Relaxed structures from a DFT study of CH3C(CH)O adsorbed on Ir(211)

They can include metastable forms and reference structures, such as a clean host or a free molecule. Learned potentials proposed many of the starting structures, and made any amorphous part.

A slab (C3H4Ir72O), relaxed in rev-vdW-DF2 with the first 36 atoms held:
80
Lattice="10.5678 0 0 -2.1136 10.3543 0 0 0 27.5" pbc="T T F"
Ir 9.511 0.863 6
Ir 7.397 2.589 6
Ir 5.284 4.314 6
Ir 3.17 6.04 6
Ir 1.057 7.766 6
Ir -1.057 9.492 6
Ir 3.523 0 6.788
Ir 1.409 1.726 6.788
Ir -0.705 3.451 6.788
Ir 7.75 5.177 6.788
Ir 5.636 6.903 6.788
Ir 3.523 8.629 6.788
Ir 5.988 0.863 7.575
Ir 3.875 2.589 7.575
Ir 1.761 4.314 7.575
Ir -0.352 6.04 7.575
Ir 8.102 7.766 7.575
Ir 5.988 9.492 7.575
Ir 0 0 8.363
Ir 8.454 1.726 8.363
Ir 6.341 3.451 8.363
Ir 4.227 5.177 8.363
Ir 2.114 6.903 8.363
Ir 0 8.629 8.363
Ir 2.466 0.863 9.151
Ir 0.352 2.589 9.151
Ir 8.806 4.314 9.151
Ir 6.693 6.04 9.151
Ir 4.579 7.766 9.151
Ir 2.466 9.492 9.151
Ir 7.045 0 9.938
Ir 4.932 1.726 9.938
Ir 2.818 3.451 9.938
Ir 0.705 5.177 9.938
Ir -1.409 6.903 9.938
Ir 7.045 8.629 9.938
Ir 9.497 0.845 10.716
Ir 7.383 2.571 10.72
Ir 5.269 4.297 10.716
Ir 3.159 6.021 10.717
Ir 1.044 7.75 10.721
Ir -1.073 9.476 10.717
Ir 1.388 1.707 11.452
Ir 9.832 3.432 11.482
Ir 7.737 5.143 11.481
Ir 5.622 6.879 11.452
Ir 3.503 8.598 11.46
Ir 1.383 10.329 11.46
Ir 5.992 0.867 12.256
Ir 3.872 2.603 12.26
Ir 1.761 4.327 12.251
Ir -0.348 6.045 12.269
Ir 8.114 7.768 12.251
Ir 6.003 9.492 12.26
Ir 0.009 0.005 13.146
Ir 8.453 1.711 13.127
Ir 6.327 3.448 13.126
Ir 4.23 5.187 13.146
Ir 2.114 6.903 13.137
Ir 0 8.63 13.137
Ir 2.459 0.856 13.781
Ir 0.358 2.572 13.774
Ir 8.777 4.279 13.839
Ir 6.676 6.043 13.774
Ir 4.574 7.757 13.781
Ir 2.461 9.485 13.782
Ir 4.872 1.659 14.501
Ir 2.757 3.39 14.499
Ir 6.997 8.557 14.499
Ir 4.878 10.282 14.501
Ir 0.669 5.122 14.566
Ir 9.111 6.858 14.565
O 8.522 3.971 15.906
C -0.543 5.806 16.129
C 9.172 4.772 16.659
H -0.033 6.432 16.878
C 9.006 4.585 18.135
H 8.32 3.757 18.346
H -0.581 4.383 18.593
H 8.622 5.513 18.584

A slab (C3H4Ir72O), relaxed in rev-vdW-DF2 with the first 36 atoms held:
80
Lattice="10.5678 0 0 -2.1136 10.3543 0 0 0 27.5" pbc="T T F"
Ir 9.511 0.863 6
Ir 7.397 2.589 6
Ir 5.284 4.314 6
Ir 3.17 6.04 6
Ir 1.057 7.766 6
Ir -1.057 9.492 6
Ir 3.523 0 6.788
Ir 1.409 1.726 6.788
Ir -0.705 3.451 6.788
Ir 7.75 5.177 6.788
Ir 5.636 6.903 6.788
Ir 3.523 8.629 6.788
Ir 5.988 0.863 7.575
Ir 3.875 2.589 7.575
Ir 1.761 4.314 7.575
Ir -0.352 6.04 7.575
Ir 8.102 7.766 7.575
Ir 5.988 9.492 7.575
Ir 0 0 8.363
Ir 8.454 1.726 8.363
Ir 6.341 3.451 8.363
Ir 4.227 5.177 8.363
Ir 2.114 6.903 8.363
Ir 0 8.629 8.363
Ir 2.466 0.863 9.151
Ir 0.352 2.589 9.151
Ir 8.806 4.314 9.151
Ir 6.693 6.04 9.151
Ir 4.579 7.766 9.151
Ir 2.466 9.492 9.151
Ir 7.045 0 9.938
Ir 4.932 1.726 9.938
Ir 2.818 3.451 9.938
Ir 0.705 5.177 9.938
Ir -1.409 6.903 9.938
Ir 7.045 8.629 9.938
Ir 9.495 0.838 10.718
Ir 7.38 2.567 10.717
Ir 5.265 4.295 10.722
Ir 3.155 6.023 10.717
Ir 1.041 7.749 10.721
Ir -1.071 9.473 10.719
Ir 1.392 1.7 11.455
Ir 9.843 3.424 11.457
Ir 7.725 5.149 11.459
Ir 5.615 6.883 11.454
Ir 3.501 8.607 11.458
Ir 1.393 10.331 11.46
Ir 6.004 0.871 12.287
Ir 3.885 2.595 12.262
Ir 1.772 4.316 12.255
Ir -0.347 6.049 12.252
Ir 8.101 7.777 12.255
Ir 5.977 9.508 12.281
Ir 10.564 0.001 13.142
Ir 8.457 1.73 13.125
Ir 6.338 3.449 13.13
Ir 4.228 5.182 13.149
Ir 2.116 6.903 13.146
Ir 0.006 8.636 13.145
Ir 2.442 0.863 13.779
Ir 0.338 2.572 13.777
Ir 8.8 4.308 13.773
Ir 6.681 6.023 13.774
Ir 4.574 7.744 13.777
Ir 2.463 9.481 13.783
Ir 2.734 3.402 14.496
Ir 0.641 5.104 14.497
Ir 9.098 6.828 14.5
Ir 7.01 8.532 14.496
Ir 4.858 1.655 14.561
Ir 4.9 10.286 14.552
O 7.231 0.516 16.439
C 5.465 2.104 16.351
H 4.995 2.933 16.894
C 6.534 1.47 16.995
H 7.993 2.279 18.33
C 6.986 1.835 18.379
H 6.303 2.553 18.846
H 7.055 0.933 19.005

A slab (C3H4Ir72O), relaxed in rev-vdW-DF2 with the first 36 atoms held:
80
Lattice="10.5678 0 0 -2.1136 10.3543 0 0 0 27.5" pbc="T T F"
Ir 9.511 0.863 6
Ir 7.397 2.589 6
Ir 5.284 4.314 6
Ir 3.17 6.04 6
Ir 1.057 7.766 6
Ir -1.057 9.492 6
Ir 3.523 0 6.788
Ir 1.409 1.726 6.788
Ir -0.705 3.451 6.788
Ir 7.75 5.177 6.788
Ir 5.636 6.903 6.788
Ir 3.523 8.629 6.788
Ir 5.988 0.863 7.575
Ir 3.875 2.589 7.575
Ir 1.761 4.314 7.575
Ir -0.352 6.04 7.575
Ir 8.102 7.766 7.575
Ir 5.988 9.492 7.575
Ir 0 0 8.363
Ir 8.454 1.726 8.363
Ir 6.341 3.451 8.363
Ir 4.227 5.177 8.363
Ir 2.114 6.903 8.363
Ir 0 8.629 8.363
Ir 2.466 0.863 9.151
Ir 0.352 2.589 9.151
Ir 8.806 4.314 9.151
Ir 6.693 6.04 9.151
Ir 4.579 7.766 9.151
Ir 2.466 9.492 9.151
Ir 7.045 0 9.938
Ir 4.932 1.726 9.938
Ir 2.818 3.451 9.938
Ir 0.705 5.177 9.938
Ir -1.409 6.903 9.938
Ir 7.045 8.629 9.938
Ir 9.489 0.849 10.708
Ir 7.378 2.57 10.716
Ir 5.268 4.293 10.721
Ir 3.162 6.024 10.714
Ir 1.037 7.751 10.729
Ir -1.07 9.467 10.713
Ir 1.389 1.695 11.451
Ir 9.842 3.432 11.452
Ir 7.728 5.149 11.463
Ir 5.621 6.879 11.454
Ir 3.503 8.603 11.456
Ir 1.375 10.308 11.476
Ir 1.772 4.327 12.247
Ir 5.99 0.866 12.257
Ir 3.881 2.593 12.255
Ir -0.343 6.045 12.252
Ir 8.102 7.772 12.256
Ir 6.005 9.489 12.264
Ir 0.002 0.018 13.075
Ir 8.455 1.713 13.136
Ir 6.342 3.463 13.14
Ir 4.215 5.187 13.145
Ir 2.116 6.911 13.133
Ir 0 8.666 13.377
Ir 2.459 0.901 13.783
Ir 0.339 2.579 13.775
Ir 8.8 4.264 13.782
Ir 6.665 6.028 13.786
Ir 4.601 7.759 13.784
Ir 2.488 9.477 13.784
Ir 4.887 1.663 14.504
Ir 2.761 3.395 14.5
Ir 0.654 5.079 14.49
Ir 9.086 6.766 14.484
Ir 7.021 8.604 14.546
Ir 4.868 10.302 14.499
C -0.412 8.245 15.433
H 0.539 7.984 15.916
O 8.127 9.351 16.124
C -1.184 9.177 16.243
H 0.462 10.318 17.004
C -0.509 9.93 17.346
H 0.97 0.397 17.699
H -0.312 9.24 18.185

A slab (C3H4Ir72O), relaxed in rev-vdW-DF2 with the first 36 atoms held:
80
Lattice="10.5678 0 0 -2.1136 10.3543 0 0 0 27.5" pbc="T T F"
Ir 9.511 0.863 6
Ir 7.397 2.589 6
Ir 5.284 4.314 6
Ir 3.17 6.04 6
Ir 1.057 7.766 6
Ir -1.057 9.492 6
Ir 3.523 0 6.788
Ir 1.409 1.726 6.788
Ir -0.705 3.451 6.788
Ir 7.75 5.177 6.788
Ir 5.636 6.903 6.788
Ir 3.523 8.629 6.788
Ir 5.988 0.863 7.575
Ir 3.875 2.589 7.575
Ir 1.761 4.314 7.575
Ir -0.352 6.04 7.575
Ir 8.102 7.766 7.575
Ir 5.988 9.492 7.575
Ir 0 0 8.363
Ir 8.454 1.726 8.363
Ir 6.341 3.451 8.363
Ir 4.227 5.177 8.363
Ir 2.114 6.903 8.363
Ir 0 8.629 8.363
Ir 2.466 0.863 9.151
Ir 0.352 2.589 9.151
Ir 8.806 4.314 9.151
Ir 6.693 6.04 9.151
Ir 4.579 7.766 9.151
Ir 2.466 9.492 9.151
Ir 7.045 0 9.938
Ir 4.932 1.726 9.938
Ir 2.818 3.451 9.938
Ir 0.705 5.177 9.938
Ir -1.409 6.903 9.938
Ir 7.045 8.629 9.938
Ir 9.499 0.849 10.722
Ir 7.383 2.573 10.72
Ir 5.267 4.295 10.715
Ir 3.149 6.02 10.73
Ir 1.042 7.751 10.72
Ir -1.072 9.477 10.722
Ir 7.734 5.156 11.445
Ir 1.385 1.704 11.472
Ir 9.85 3.419 11.471
Ir 5.611 6.878 11.454
Ir 3.504 8.606 11.451
Ir 1.389 10.337 11.45
Ir 5.988 0.873 12.252
Ir 3.866 2.602 12.269
Ir 1.758 4.309 12.285
Ir -0.342 6.043 12.256
Ir 8.105 7.774 12.252
Ir 5.993 9.501 12.255
Ir -0.004 0.015 13.145
Ir 8.446 1.726 13.141
Ir 6.329 3.457 13.148
Ir 4.226 5.182 13.131
Ir 2.101 6.897 13.155
Ir 0.001 8.632 13.152
Ir 8.736 4.332 13.742
Ir 2.469 0.835 13.771
Ir 6.674 6.035 13.777
Ir 4.565 7.756 13.776
Ir 2.449 9.471 13.773
Ir 0.347 2.565 13.887
Ir 4.909 1.638 14.494
Ir 2.838 3.4 14.536
Ir 0.6 5.116 14.546
Ir 9.092 6.855 14.497
Ir 6.98 8.558 14.498
Ir 4.866 10.279 14.5
C 0.133 3.461 15.804
H 9.684 3.428 16.215
O 2.389 3.168 16.519
C 1.14 3.233 16.802
C 0.765 3.03 18.237
H 0.269 2.051 18.341
H 0.044 3.795 18.56
H 1.654 3.052 18.877
